Relaxed structures from a DFT study of the Σ11 (332)[1-10] symmetric tilt grain boundary in fcc Al

They can include metastable forms and reference structures, such as a clean host or a free molecule. Learned potentials proposed many of the starting structures, and made any amorphous part.

One form of the boundary (Al64), relaxed in r2SCAN:
64
Lattice="2.8246 0 0 0 13.2488 0 0 0 27.9983" pbc="T T T"
Al 0.706 12.312 0.236
Al 2.118 1.515 0.589
Al 0.706 3.939 0.991
Al 2.118 6.288 1.405
Al 0.706 8.797 1.805
Al 2.118 11.101 2.553
Al 0.706 0.311 2.708
Al 2.118 2.823 3.109
Al 0.706 5.141 3.741
Al 2.118 7.567 3.785
Al 2.118 0.942 4.991
Al 0.706 11.766 5.035
Al 2.118 9.447 5.667
Al 0.706 6.935 6.068
Al 2.118 4.477 6.223
Al 0.706 2.173 6.971
Al 2.118 12.913 7.371
Al 0.706 10.563 7.785
Al 2.118 8.139 8.187
Al 0.706 5.688 8.54
Al 2.118 3.34 9.052
Al 0.706 0.905 9.478
Al 2.118 11.751 9.943
Al 0.706 9.333 10.308
Al 2.118 6.902 10.703
Al 0.706 4.517 11.181
Al 2.118 2.107 11.594
Al 0.706 12.972 12.072
Al 2.118 10.54 12.467
Al 0.706 8.122 12.832
Al 2.118 5.719 13.297
Al 0.706 3.285 13.723
Al 2.118 0.937 14.235
Al 0.706 11.734 14.588
Al 2.118 9.31 14.99
Al 0.706 6.961 15.405
Al 2.118 4.452 15.805
Al 0.706 2.148 16.552
Al 2.118 12.938 16.707
Al 0.706 10.426 17.108
Al 2.118 8.107 17.74
Al 0.706 5.682 17.784
Al 2.118 1.483 19.035
Al 0.706 12.307 18.991
Al 0.706 3.802 19.666
Al 2.118 6.314 20.067
Al 0.706 8.772 20.222
Al 2.118 11.076 20.97
Al 0.706 0.336 21.37
Al 2.118 2.686 21.784
Al 0.706 5.11 22.187
Al 2.118 7.561 22.539
Al 0.706 9.909 23.051
Al 2.118 12.343 23.478
Al 0.706 1.498 23.942
Al 2.118 3.916 24.308
Al 0.706 6.347 24.702
Al 2.118 8.731 25.18
Al 0.706 11.142 25.593
Al 2.118 0.277 26.071
Al 0.706 2.709 26.466
Al 2.118 5.127 26.831
Al 0.706 7.53 27.296
Al 2.118 9.964 27.722

One form of the boundary (Al62), relaxed in r2SCAN:
62
Lattice="2.8246 0 0 0 13.2488 0 0 0 27.165" pbc="T T T"
Al 0.706 10.423 0.337
Al 2.118 12.854 0.493
Al 0.706 2.155 0.864
Al 2.118 4.444 1.678
Al 0.706 6.979 2.003
Al 2.118 9.308 2.737
Al 2.118 0.927 2.794
Al 0.706 11.765 2.767
Al 0.706 5.235 4.035
Al 2.118 2.912 4.532
Al 0.706 0.395 5.021
Al 2.118 11.184 5.145
Al 0.706 8.751 5.306
Al 2.118 6.459 6.076
Al 0.706 4.053 6.642
Al 2.118 1.626 7.065
Al 0.706 12.382 7.409
Al 2.118 9.954 7.661
Al 0.706 7.615 8.19
Al 2.118 5.248 8.735
Al 0.706 2.822 9.156
Al 2.118 0.368 9.525
Al 0.706 11.155 9.877
Al 2.118 8.765 10.319
Al 0.706 6.416 10.884
Al 2.118 4.011 11.295
Al 0.706 1.614 11.658
Al 2.118 12.391 11.993
Al 0.706 9.93 12.413
Al 2.118 7.594 13.051
Al 0.706 5.169 13.453
Al 2.118 2.826 13.919
Al 0.706 0.395 14.076
Al 2.118 11.094 14.446
Al 0.706 8.805 15.261
Al 2.118 6.269 15.585
Al 2.118 1.483 16.35
Al 0.706 3.941 16.32
Al 0.706 12.321 16.377
Al 2.118 8.014 17.618
Al 0.706 10.337 18.114
Al 2.118 12.854 18.604
Al 0.706 2.065 18.727
Al 2.118 4.498 18.888
Al 0.706 6.79 19.658
Al 2.118 9.196 20.224
Al 0.706 11.623 20.647
Al 2.118 0.867 20.992
Al 0.706 3.295 21.244
Al 2.118 5.633 21.772
Al 0.706 8.001 22.318
Al 2.118 10.427 22.738
Al 0.706 12.88 23.108
Al 2.118 2.093 23.46
Al 0.706 4.484 23.901
Al 2.118 6.833 24.467
Al 0.706 9.238 24.877
Al 2.118 11.634 25.24
Al 0.706 0.858 25.576
Al 2.118 3.319 25.996
Al 0.706 5.655 26.633
Al 2.118 8.08 27.036

One form of the boundary (Al64), relaxed in r2SCAN:
64
Lattice="2.8246 0 0 0 13.2488 0 0 0 28.0566" pbc="T T T"
Al 1.412 12.276 0.151
Al 0 1.401 0.707
Al 1.412 3.823 1.09
Al 0 6.212 1.44
Al 1.412 8.657 1.803
Al 0 11.113 2.226
Al 1.412 0.214 2.862
Al 0 2.648 3.258
Al 1.412 4.988 3.713
Al 0 7.407 3.886
Al 1.412 9.954 4.26
Al 0 12.248 5.071
Al 1.412 1.541 5.388
Al 0 3.866 6.133
Al 1.412 6.317 6.165
Al 0 8.726 6.192
Al 1.412 13.051 7.427
Al 0 10.725 7.917
Al 1.412 8.221 8.428
Al 0 5.767 8.555
Al 1.412 3.337 8.721
Al 0 1.033 9.466
Al 1.412 11.86 10.026
Al 0 9.454 10.482
Al 1.412 6.974 10.827
Al 0 4.556 11.078
Al 1.412 2.206 11.578
Al 0 13.051 12.094
Al 1.412 10.646 12.591
Al 0 8.208 12.956
Al 1.412 5.778 13.309
Al 0 3.384 13.712
Al 1.412 0.972 14.179
Al 0 11.848 14.735
Al 1.412 9.426 15.118
Al 0 7.037 15.468
Al 1.412 4.592 15.831
Al 0 2.136 16.254
Al 1.412 13.035 16.89
Al 0 10.601 17.286
Al 1.412 8.261 17.742
Al 0 5.842 17.914
Al 1.412 3.295 18.288
Al 0 1 19.099
Al 1.412 11.708 19.416
Al 0 4.523 20.221
Al 1.412 6.932 20.194
Al 0 9.383 20.161
Al 1.412 0.198 21.455
Al 0 2.524 21.945
Al 1.412 5.028 22.456
Al 0 7.482 22.583
Al 1.412 9.912 22.75
Al 0 12.216 23.495
Al 1.412 1.389 24.054
Al 0 3.795 24.511
Al 1.412 6.274 24.855
Al 0 8.693 25.107
Al 1.412 11.042 25.606
Al 0 0.198 26.122
Al 1.412 2.603 26.619
Al 0 5.041 26.984
Al 1.412 7.471 27.337
Al 0 9.865 27.741

One form of the boundary (Al68), relaxed in r2SCAN:
68
Lattice="2.8246 0 0 0 13.2488 0 0 0 29.6866" pbc="T T T"
Al 2.118 11.14 0.216
Al 0.706 0.311 0.635
Al 2.118 2.702 1.067
Al 0.706 5.119 1.475
Al 2.118 7.534 1.871
Al 0.706 9.942 2.334
Al 2.118 12.381 2.763
Al 0.706 1.489 3.245
Al 2.118 3.927 3.6
Al 0.706 6.344 4.017
Al 2.118 8.693 4.441
Al 0.706 11.204 4.842
Al 2.118 0.275 5.553
Al 0.706 2.726 5.72
Al 2.118 5.235 6.132
Al 0.706 7.547 6.772
Al 2.118 9.969 6.813
Al 0.706 0.923 8.039
Al 2.118 3.345 7.998
Al 2.118 11.859 8.679
Al 0.706 9.351 9.091
Al 2.118 6.899 9.258
Al 0.706 4.58 9.969
Al 2.118 2.069 10.37
Al 0.706 12.969 10.794
Al 2.118 10.551 11.21
Al 0.706 8.114 11.566
Al 2.118 5.757 12.048
Al 0.706 3.318 12.477
Al 2.118 0.909 12.94
Al 0.706 11.743 13.336
Al 2.118 9.326 13.744
Al 0.706 6.935 14.176
Al 2.118 4.516 14.595
Al 0.706 2.108 15.059
Al 2.118 12.938 15.478
Al 0.706 10.547 15.91
Al 2.118 8.13 16.318
Al 0.706 5.715 16.714
Al 2.118 3.307 17.177
Al 0.706 0.868 17.607
Al 2.118 11.759 18.088
Al 0.706 9.322 18.444
Al 2.118 6.905 18.861
Al 0.706 4.555 19.284
Al 2.118 2.044 19.685
Al 0.706 12.974 20.397
Al 2.118 10.523 20.564
Al 0.706 8.014 20.976
Al 2.118 5.701 21.616
Al 0.706 3.279 21.656
Al 0.706 9.904 22.842
Al 2.118 12.326 22.882
Al 0.706 1.39 23.522
Al 2.118 3.898 23.934
Al 0.706 6.35 24.101
Al 2.118 8.669 24.812
Al 0.706 11.18 25.213
Al 2.118 0.28 25.637
Al 0.706 2.698 26.054
Al 2.118 5.135 26.409
Al 0.706 7.492 26.891
Al 2.118 9.931 27.32
Al 0.706 12.339 27.783
Al 2.118 1.506 28.179
Al 0.706 3.923 28.587
Al 2.118 6.314 29.02
Al 0.706 8.733 29.439

The boundary's supercell (Al204), relaxed in r2SCAN:
204
Lattice="8.4739 0 0 0 13.2488 0 0 0 29.6866" pbc="T T T"
Al 2.12 11.137 0.219
Al 4.944 11.137 0.22
Al 7.768 11.137 0.22
Al 0.706 0.311 0.629
Al 3.531 0.31 0.63
Al 6.356 0.311 0.629
Al 2.119 2.701 1.058
Al 4.944 2.702 1.058
Al 7.769 2.701 1.058
Al 0.707 5.12 1.468
Al 3.531 5.12 1.467
Al 6.355 5.12 1.468
Al 2.119 7.532 1.862
Al 4.944 7.532 1.862
Al 7.768 7.532 1.861
Al 0.707 9.952 2.326
Al 3.531 9.952 2.327
Al 6.356 9.952 2.327
Al 2.119 12.396 2.746
Al 4.944 12.396 2.746
Al 7.768 12.396 2.746
Al 0.707 1.497 3.237
Al 3.531 1.497 3.236
Al 6.355 1.497 3.236
Al 2.119 3.931 3.584
Al 4.943 3.932 3.584
Al 7.768 3.932 3.584
Al 0.706 6.356 3.997
Al 3.531 6.356 3.997
Al 6.356 6.357 3.997
Al 2.119 8.703 4.428
Al 4.943 8.703 4.427
Al 7.768 8.704 4.427
Al 0.707 11.216 4.834
Al 3.531 11.218 4.834
Al 6.356 11.217 4.833
Al 2.118 0.306 5.531
Al 4.943 0.305 5.531
Al 7.768 0.305 5.531
Al 0.706 2.745 5.718
Al 3.531 2.744 5.718
Al 6.355 2.744 5.717
Al 2.119 5.232 6.111
Al 4.943 5.232 6.112
Al 7.768 5.232 6.112
Al 0.706 7.559 6.767
Al 3.531 7.558 6.768
Al 6.355 7.559 6.767
Al 2.119 9.975 6.801
Al 4.944 9.974 6.8
Al 7.767 9.976 6.8
Al 0.706 0.937 8.039
Al 3.53 0.936 8.04
Al 6.355 0.937 8.04
Al 2.118 3.353 8.005
Al 4.944 3.352 8.005
Al 7.766 3.352 8.005
Al 2.117 11.857 8.693
Al 4.942 11.856 8.693
Al 7.766 11.857 8.693
Al 0.706 9.369 9.088
Al 3.53 9.369 9.089
Al 6.355 9.369 9.089
Al 2.118 6.931 9.275
Al 4.942 6.932 9.277
Al 7.767 6.931 9.275
Al 0.705 4.595 9.971
Al 3.53 4.594 9.971
Al 6.355 4.595 9.97
Al 2.119 2.081 10.377
Al 4.943 2.081 10.378
Al 7.768 2.082 10.378
Al 0.706 12.984 10.808
Al 3.53 12.984 10.807
Al 6.355 12.984 10.807
Al 2.118 10.559 11.221
Al 4.942 10.558 11.221
Al 7.767 10.559 11.221
Al 0.706 8.124 11.571
Al 3.53 8.125 11.57
Al 6.354 8.124 11.571
Al 2.118 5.773 12.06
Al 4.943 5.773 12.06
Al 7.768 5.773 12.06
Al 0.705 3.33 12.478
Al 3.53 3.329 12.479
Al 6.355 3.33 12.478
Al 2.118 0.91 12.944
Al 4.943 0.911 12.944
Al 7.767 0.91 12.944
Al 0.705 11.748 13.338
Al 3.53 11.747 13.338
Al 6.355 11.747 13.338
Al 2.118 9.329 13.749
Al 4.943 9.329 13.748
Al 7.767 9.329 13.749
Al 0.706 6.937 14.177
Al 3.53 6.938 14.176
Al 6.355 6.938 14.177
Al 2.118 4.516 14.586
Al 4.943 4.515 14.585
Al 7.767 4.515 14.586
Al 0.705 2.112 15.063
Al 3.53 2.112 15.063
Al 6.354 2.112 15.062
Al 2.118 12.938 15.473
Al 4.943 12.938 15.473
Al 7.768 12.938 15.472
Al 0.705 10.548 15.901
Al 3.53 10.547 15.901
Al 6.355 10.547 15.901
Al 2.119 8.129 16.311
Al 4.943 8.129 16.311
Al 7.767 8.129 16.311
Al 0.706 5.716 16.705
Al 3.53 5.717 16.705
Al 6.355 5.717 16.705
Al 2.118 3.297 17.17
Al 4.942 3.297 17.17
Al 7.767 3.297 17.17
Al 0.706 0.853 17.59
Al 3.53 0.853 17.589
Al 6.355 0.853 17.59
Al 2.119 11.752 18.079
Al 4.943 11.752 18.079
Al 7.767 11.752 18.08
Al 0.706 9.317 18.427
Al 3.531 9.317 18.427
Al 6.355 9.317 18.427
Al 2.118 6.892 18.84
Al 4.943 6.892 18.84
Al 7.768 6.892 18.84
Al 0.706 4.545 19.271
Al 3.53 4.546 19.27
Al 6.355 4.545 19.271
Al 2.118 2.032 19.677
Al 4.943 2.031 19.677
Al 7.767 2.032 19.677
Al 0.706 12.944 20.375
Al 3.531 12.944 20.375
Al 6.356 12.943 20.374
Al 2.119 10.505 20.56
Al 4.943 10.504 20.561
Al 7.768 10.504 20.561
Al 0.706 8.017 20.955
Al 3.531 8.016 20.955
Al 6.355 8.017 20.954
Al 0.707 3.273 21.644
Al 3.53 3.274 21.643
Al 6.355 3.273 21.644
Al 2.119 5.69 21.61
Al 4.943 5.69 21.611
Al 7.768 5.69 21.611
Al 0.707 9.896 22.848
Al 3.53 9.896 22.848
Al 6.356 9.896 22.848
Al 2.119 12.312 22.883
Al 4.944 12.312 22.884
Al 7.768 12.312 22.882
Al 0.707 1.392 23.536
Al 3.532 1.392 23.536
Al 6.357 1.392 23.536
Al 2.119 3.879 23.932
Al 4.944 3.879 23.932
Al 7.768 3.88 23.932
Al 0.707 6.317 24.118
Al 3.532 6.317 24.12
Al 6.356 6.318 24.119
Al 2.119 8.654 24.814
Al 4.944 8.655 24.814
Al 7.768 8.654 24.814
Al 0.706 11.167 25.221
Al 3.531 11.167 25.221
Al 6.355 11.167 25.221
Al 4.944 0.265 25.65
Al 2.119 0.265 25.65
Al 7.768 0.265 25.651
Al 0.707 2.69 26.064
Al 3.532 2.69 26.064
Al 6.356 2.69 26.065
Al 2.12 5.124 26.414
Al 4.944 5.124 26.414
Al 7.768 5.125 26.414
Al 0.706 7.476 26.903
Al 3.531 7.476 26.903
Al 6.356 7.476 26.903
Al 2.119 9.919 27.322
Al 4.944 9.919 27.322
Al 7.769 9.919 27.322
Al 0.707 12.339 27.787
Al 3.531 12.338 27.787
Al 6.356 12.339 27.787
Al 2.119 1.501 28.181
Al 4.944 1.502 28.181
Al 7.769 1.501 28.181
Al 0.707 3.92 28.592
Al 3.531 3.92 28.591
Al 6.356 3.92 28.592
Al 2.119 6.311 29.02
Al 4.944 6.311 29.02
Al 7.768 6.312 29.02
Al 0.707 8.733 29.429
Al 3.531 8.734 29.429
Al 6.356 8.733 29.429

The boundary's supercell (Al202), relaxed in r2SCAN:
202
Lattice="8.4739 0 0 0 13.2488 0 0 0 29.6866" pbc="T T T"
Al 2.118 11.098 0.216
Al 4.94 11.098 0.214
Al 7.77 11.098 0.214
Al 0.707 0.266 0.626
Al 3.529 0.266 0.626
Al 6.355 0.269 0.624
Al 2.118 2.664 1.069
Al 4.945 2.658 1.059
Al 7.765 2.658 1.06
Al 0.706 5.086 1.472
Al 3.53 5.086 1.472
Al 6.355 5.078 1.47
Al 2.118 7.501 1.877
Al 4.93 7.491 1.883
Al 7.78 7.491 1.883
Al 0.709 9.916 2.327
Al 3.528 9.916 2.327
Al 6.355 9.915 2.328
Al 2.118 12.351 2.745
Al 4.946 12.36 2.755
Al 7.765 12.36 2.754
Al 0.705 1.453 3.237
Al 3.532 1.453 3.237
Al 6.355 1.461 3.251
Al 2.118 3.912 3.603
Al 4.94 3.897 3.603
Al 7.77 3.898 3.604
Al 6.355 6.331 3.987
Al 0.733 6.306 4.074
Al 3.504 6.306 4.074
Al 2.118 8.671 4.443
Al 4.941 8.676 4.428
Al 7.769 8.676 4.428
Al 0.705 11.186 4.837
Al 3.531 11.186 4.837
Al 6.355 11.18 4.84
Al 2.118 0.258 5.549
Al 4.941 0.274 5.557
Al 7.769 0.274 5.557
Al 0.718 2.716 5.711
Al 3.519 2.716 5.711
Al 6.355 2.71 5.722
Al 4.946 5.223 6.105
Al 7.764 5.223 6.106
Al 0.722 7.502 6.764
Al 3.515 7.502 6.764
Al 6.355 7.55 6.792
Al 4.933 9.933 6.807
Al 7.778 9.933 6.808
Al 2.118 9.959 6.815
Al 2.119 3.518 7.893
Al 0.719 0.977 8.038
Al 3.519 0.977 8.038
Al 6.356 0.967 8.037
Al 4.929 3.38 7.987
Al 7.783 3.38 7.987
Al 2.119 11.888 8.69
Al 4.943 11.887 8.663
Al 7.769 11.887 8.663
Al 0.711 9.408 9.105
Al 3.526 9.408 9.105
Al 6.355 9.414 9.098
Al 2.119 6.97 9.251
Al 4.943 6.977 9.295
Al 7.768 6.977 9.294
Al 0.713 4.638 9.948
Al 3.524 4.638 9.948
Al 6.356 4.63 9.958
Al 2.119 2.15 10.318
Al 4.946 2.125 10.365
Al 7.766 2.124 10.365
Al 0.709 13.034 10.791
Al 3.529 13.034 10.791
Al 6.356 13.021 10.788
Al 2.119 10.609 11.223
Al 4.94 10.609 11.222
Al 7.771 10.609 11.222
Al 0.708 8.165 11.578
Al 3.529 8.165 11.578
Al 6.355 8.168 11.582
Al 2.119 5.816 12.047
Al 4.942 5.809 12.052
Al 7.769 5.809 12.052
Al 0.71 3.37 12.465
Al 3.528 3.37 12.465
Al 6.356 3.37 12.473
Al 2.119 0.956 12.927
Al 4.943 0.956 12.931
Al 7.768 0.956 12.931
Al 0.709 11.793 13.335
Al 3.529 11.793 13.335
Al 6.356 11.797 13.335
Al 2.119 9.376 13.752
Al 4.944 9.377 13.756
Al 7.767 9.377 13.756
Al 0.708 6.972 14.18
Al 3.529 6.973 14.18
Al 6.356 6.967 14.177
Al 2.119 4.559 14.588
Al 4.943 4.554 14.589
Al 7.768 4.554 14.589
Al 0.704 2.15 15.057
Al 3.534 2.15 15.057
Al 6.356 2.15 15.06
Al 2.119 12.98 15.467
Al 4.945 12.982 15.469
Al 7.767 12.982 15.469
Al 0.709 10.591 15.903
Al 3.529 10.591 15.903
Al 6.356 10.585 15.912
Al 2.119 8.171 16.313
Al 4.944 8.163 16.315
Al 7.768 8.162 16.315
Al 6.356 5.748 16.72
Al 0.694 5.758 16.727
Al 3.544 5.758 16.727
Al 2.119 3.334 17.171
Al 4.946 3.332 17.17
Al 7.765 3.332 17.17
Al 0.709 0.889 17.598
Al 3.528 0.889 17.598
Al 6.356 0.898 17.588
Al 2.119 11.788 18.094
Al 4.942 11.796 18.08
Al 7.769 11.796 18.08
Al 6.356 9.337 18.447
Al 0.704 9.351 18.447
Al 3.534 9.351 18.447
Al 2.119 6.918 18.831
Al 4.97 6.943 18.917
Al 7.741 6.943 18.917
Al 0.705 4.573 19.271
Al 3.533 4.573 19.271
Al 6.356 4.578 19.286
Al 2.119 2.069 19.683
Al 4.943 2.063 19.68
Al 7.769 2.063 19.68
Al 0.705 12.975 20.4
Al 3.533 12.975 20.4
Al 6.356 12.991 20.392
Al 2.119 10.538 20.565
Al 4.955 10.533 20.555
Al 7.756 10.533 20.555
Al 0.71 8.025 20.949
Al 3.528 8.026 20.948
Al 2.119 5.699 21.635
Al 4.959 5.747 21.608
Al 7.752 5.747 21.607
Al 0.696 3.316 21.651
Al 3.541 3.316 21.651
Al 6.356 3.29 21.659
Al 6.355 9.73 22.736
Al 0.691 9.869 22.83
Al 3.545 9.869 22.83
Al 2.118 12.282 22.881
Al 4.955 12.272 22.881
Al 7.755 12.272 22.881
Al 0.705 1.362 23.506
Al 3.531 1.362 23.506
Al 6.355 1.36 23.534
Al 2.119 3.835 23.941
Al 4.948 3.841 23.948
Al 7.763 3.841 23.948
Al 0.706 6.271 24.138
Al 3.531 6.272 24.138
Al 6.355 6.278 24.095
Al 2.118 8.619 24.801
Al 4.95 8.61 24.791
Al 7.761 8.61 24.791
Al 0.708 11.124 25.208
Al 3.528 11.124 25.208
Al 6.355 11.098 25.161
Al 2.118 0.227 25.631
Al 4.945 0.215 25.634
Al 7.765 0.215 25.634
Al 0.703 2.64 26.066
Al 3.534 2.64 26.066
Al 6.355 2.64 26.067
Al 2.118 5.081 26.426
Al 4.945 5.084 26.421
Al 7.766 5.084 26.421
Al 0.705 7.44 26.895
Al 3.531 7.44 26.895
Al 6.355 7.433 26.89
Al 2.118 9.879 27.316
Al 4.946 9.879 27.308
Al 7.764 9.879 27.308
Al 0.706 12.293 27.775
Al 3.531 12.293 27.775
Al 6.355 12.293 27.77
Al 2.118 1.451 28.178
Al 4.945 1.456 28.178
Al 7.765 1.456 28.178
Al 0.707 3.872 28.599
Al 3.53 3.872 28.599
Al 6.355 3.873 28.595
Al 2.118 6.281 29.02
Al 4.945 6.276 29.023
Al 7.766 6.276 29.023
Al 0.706 8.695 29.432
Al 3.53 8.695 29.432
Al 6.355 8.689 29.432

The boundary's supercell (Al206), relaxed in r2SCAN:
206
Lattice="8.4739 0 0 0 13.2488 0 0 0 29.6866" pbc="T T T"
Al 2.118 11.126 0.201
Al 4.944 11.138 0.222
Al 7.768 11.129 0.197
Al 0.705 0.286 0.613
Al 3.53 0.287 0.613
Al 6.358 0.287 0.614
Al 2.118 2.659 1.031
Al 4.944 2.658 1.032
Al 7.768 2.666 1.045
Al 0.704 5.086 1.433
Al 3.532 5.091 1.427
Al 6.356 5.091 1.431
Al 2.118 7.515 1.825
Al 4.943 7.518 1.826
Al 7.769 7.523 1.822
Al 0.696 9.943 2.288
Al 3.532 9.938 2.295
Al 6.366 9.944 2.292
Al 2.117 12.37 2.733
Al 4.946 12.376 2.742
Al 7.767 12.368 2.729
Al 0.704 1.46 3.221
Al 3.53 1.461 3.221
Al 6.359 1.464 3.223
Al 2.12 3.871 3.498
Al 4.943 3.875 3.501
Al 7.767 3.899 3.552
Al 3.531 6.335 3.909
Al 0.69 6.354 3.912
Al 6.37 6.354 3.913
Al 4.973 8.717 4.349
Al 2.091 8.713 4.353
Al 7.767 8.677 4.414
Al 0.7 11.188 4.814
Al 3.531 11.193 4.816
Al 6.364 11.19 4.815
Al 2.115 0.261 5.545
Al 7.768 0.259 5.539
Al 4.946 0.257 5.555
Al 0.695 2.691 5.685
Al 3.531 2.693 5.678
Al 6.367 2.693 5.689
Al 2.035 5.132 5.889
Al 5.024 5.137 5.895
Al 7.768 5.214 6.05
Al 3.535 7.679 6.441
Al 0.725 7.51 6.797
Al 6.344 7.517 6.788
Al 7.769 9.933 6.79
Al 2.101 9.969 6.785
Al 4.964 9.97 6.784
Al 3.521 5.589 7.924
Al 0.701 0.933 8.031
Al 3.529 0.949 8.035
Al 6.364 0.935 8.03
Al 2.086 3.336 7.976
Al 4.972 3.337 7.977
Al 7.77 3.374 7.988
Al 7.767 11.863 8.642
Al 2.123 11.864 8.661
Al 4.94 11.866 8.66
Al 0.701 9.396 9.088
Al 3.533 9.386 9.075
Al 6.36 9.395 9.089
Al 7.767 6.954 9.299
Al 2.057 7.047 9.541
Al 5.003 7.043 9.537
Al 0.713 4.601 9.975
Al 6.35 4.602 9.976
Al 3.531 4.439 10.176
Al 2.107 2.071 10.371
Al 4.954 2.071 10.368
Al 7.769 2.098 10.366
Al 0.699 12.99 10.779
Al 3.53 12.993 10.784
Al 6.363 12.989 10.779
Al 2.118 10.583 11.205
Al 4.944 10.581 11.205
Al 7.767 10.589 11.207
Al 0.68 8.18 11.632
Al 3.532 8.176 11.642
Al 6.379 8.181 11.632
Al 2.114 5.783 12.091
Al 4.949 5.781 12.092
Al 7.767 5.789 12.058
Al 0.709 3.336 12.47
Al 6.354 3.335 12.473
Al 3.532 3.283 12.563
Al 2.111 0.912 12.932
Al 4.951 0.911 12.933
Al 7.768 0.927 12.925
Al 0.704 11.771 13.322
Al 3.533 11.774 13.316
Al 6.356 11.774 13.319
Al 2.115 9.372 13.755
Al 4.947 9.37 13.752
Al 7.768 9.38 13.763
Al 0.703 6.961 14.169
Al 3.531 6.955 14.168
Al 6.358 6.96 14.168
Al 2.117 4.523 14.585
Al 4.946 4.526 14.589
Al 7.767 4.523 14.562
Al 0.706 2.12 15.04
Al 6.356 2.123 15.045
Al 3.53 2.111 15.065
Al 2.116 12.961 15.457
Al 4.944 12.962 15.456
Al 7.769 12.963 15.457
Al 0.706 10.583 15.889
Al 3.53 10.591 15.875
Al 6.356 10.59 15.874
Al 2.118 8.158 16.274
Al 4.942 8.157 16.27
Al 7.77 8.163 16.277
Al 0.705 5.725 16.665
Al 3.531 5.731 16.669
Al 6.356 5.734 16.668
Al 2.108 3.305 17.136
Al 4.942 3.311 17.138
Al 7.778 3.306 17.131
Al 0.707 0.88 17.572
Al 3.528 0.872 17.585
Al 6.357 0.879 17.577
Al 2.115 11.785 18.066
Al 4.944 11.788 18.065
Al 7.77 11.789 18.064
Al 3.531 9.374 18.344
Al 6.354 9.378 18.342
Al 0.707 9.35 18.396
Al 2.104 6.894 18.756
Al 4.943 6.913 18.752
Al 7.784 6.895 18.756
Al 3.501 4.531 19.193
Al 6.383 4.536 19.196
Al 0.707 4.572 19.257
Al 2.11 2.059 19.659
Al 4.943 2.055 19.659
Al 7.774 2.06 19.658
Al 0.706 12.99 20.383
Al 3.528 12.992 20.398
Al 6.359 12.988 20.388
Al 2.107 10.556 20.532
Al 4.943 10.556 20.521
Al 7.779 10.558 20.529
Al 3.45 8.112 20.738
Al 6.439 8.117 20.732
Al 0.706 8.034 20.893
Al 4.939 5.57 21.284
Al 0.705 3.315 21.633
Al 3.51 3.278 21.627
Al 6.373 3.28 21.628
Al 2.13 5.732 21.631
Al 7.749 5.739 21.641
Al 4.953 7.66 22.768
Al 0.704 9.875 22.831
Al 3.502 9.912 22.82
Al 6.388 9.913 22.819
Al 2.11 12.314 22.874
Al 4.945 12.3 22.878
Al 7.773 12.316 22.874
Al 0.707 1.386 23.485
Al 3.534 1.383 23.503
Al 6.351 1.385 23.505
Al 2.114 3.854 23.932
Al 4.941 3.863 23.919
Al 7.773 3.853 23.932
Al 0.707 6.295 24.143
Al 3.471 6.206 24.38
Al 6.417 6.202 24.385
Al 2.124 8.647 24.819
Al 7.761 8.647 24.818
Al 4.943 8.809 25.02
Al 0.705 11.151 25.209
Al 3.52 11.178 25.212
Al 6.367 11.178 25.214
Al 2.11 0.26 25.622
Al 4.944 0.256 25.628
Al 7.775 0.259 25.622
Al 3.53 2.667 26.049
Al 6.356 2.666 26.048
Al 0.707 2.659 26.051
Al 2.095 5.067 26.475
Al 4.942 5.073 26.485
Al 7.794 5.068 26.476
Al 0.707 7.46 26.901
Al 3.525 7.468 26.936
Al 6.359 7.466 26.934
Al 2.12 9.914 27.316
Al 7.765 9.912 27.313
Al 4.942 9.965 27.406
Al 0.706 12.322 27.768
Al 3.523 12.337 27.777
Al 6.362 12.336 27.775
Al 2.117 1.475 28.162
Al 4.941 1.475 28.16
Al 7.77 1.478 28.165
Al 0.706 3.869 28.606
Al 3.527 3.879 28.596
Al 6.359 3.877 28.598
Al 2.116 6.289 29.012
Al 4.943 6.294 29.011
Al 7.771 6.288 29.012
Al 0.707 8.726 29.406
Al 3.528 8.723 29.433
Al 6.357 8.725 29.428

The cleaved cell (Al68), relaxed in r2SCAN with forces of up to 0.11 eV/Å left:
68
Lattice="2.8246 0 0 0 13.2488 0 0 0 42.6866" pbc="T T F"
Al 2.122 3.189 7.021
Al 0.709 0.826 7.406
Al 2.122 11.72 7.799
Al 0.709 9.359 8.225
Al 2.122 6.989 8.633
Al 0.709 4.61 8.985
Al 2.122 2.132 9.537
Al 0.709 12.974 9.959
Al 2.122 10.564 10.376
Al 0.709 8.161 10.801
Al 2.122 5.744 11.176
Al 0.709 3.356 11.597
Al 2.122 0.943 12.063
Al 0.709 11.766 12.48
Al 2.122 9.359 12.906
Al 0.709 6.932 13.294
Al 2.122 4.521 13.716
Al 0.709 2.128 14.17
Al 2.122 12.962 14.605
Al 0.709 10.566 15.062
Al 2.122 8.139 15.44
Al 0.709 5.733 15.825
Al 2.122 3.317 16.281
Al 0.709 0.881 16.706
Al 2.122 11.769 17.203
Al 0.709 9.323 17.574
Al 2.122 6.915 17.978
Al 0.709 4.566 18.369
Al 2.122 2.054 18.763
Al 0.709 12.989 19.477
Al 2.122 10.526 19.667
Al 0.709 8.009 20.098
Al 0.709 3.292 20.74
Al 2.122 5.7 20.714
Al 0.709 9.916 21.947
Al 2.122 12.325 21.973
Al 0.709 1.384 22.589
Al 2.122 3.902 23.02
Al 0.709 6.365 23.21
Al 2.122 8.679 23.924
Al 0.709 11.191 24.317
Al 2.122 0.29 24.709
Al 0.709 2.699 25.113
Al 2.122 5.145 25.483
Al 0.709 7.506 25.98
Al 2.122 9.941 26.406
Al 0.709 12.357 26.861
Al 2.122 1.515 27.247
Al 0.709 3.941 27.624
Al 2.122 6.338 28.081
Al 0.709 8.753 28.516
Al 2.122 11.145 28.971
Al 0.709 0.308 29.393
Al 2.122 2.735 29.78
Al 0.709 5.141 30.207
Al 2.122 7.568 30.623
Al 0.709 9.98 31.09
Al 2.122 12.368 31.51
Al 0.709 1.537 31.886
Al 2.122 3.939 32.31
Al 0.709 6.349 32.728
Al 2.122 8.757 33.149
Al 0.709 11.234 33.702
Al 2.122 0.365 34.053
Al 0.709 2.735 34.461
Al 2.122 5.095 34.888
Al 0.709 7.451 35.281
Al 2.122 9.813 35.666
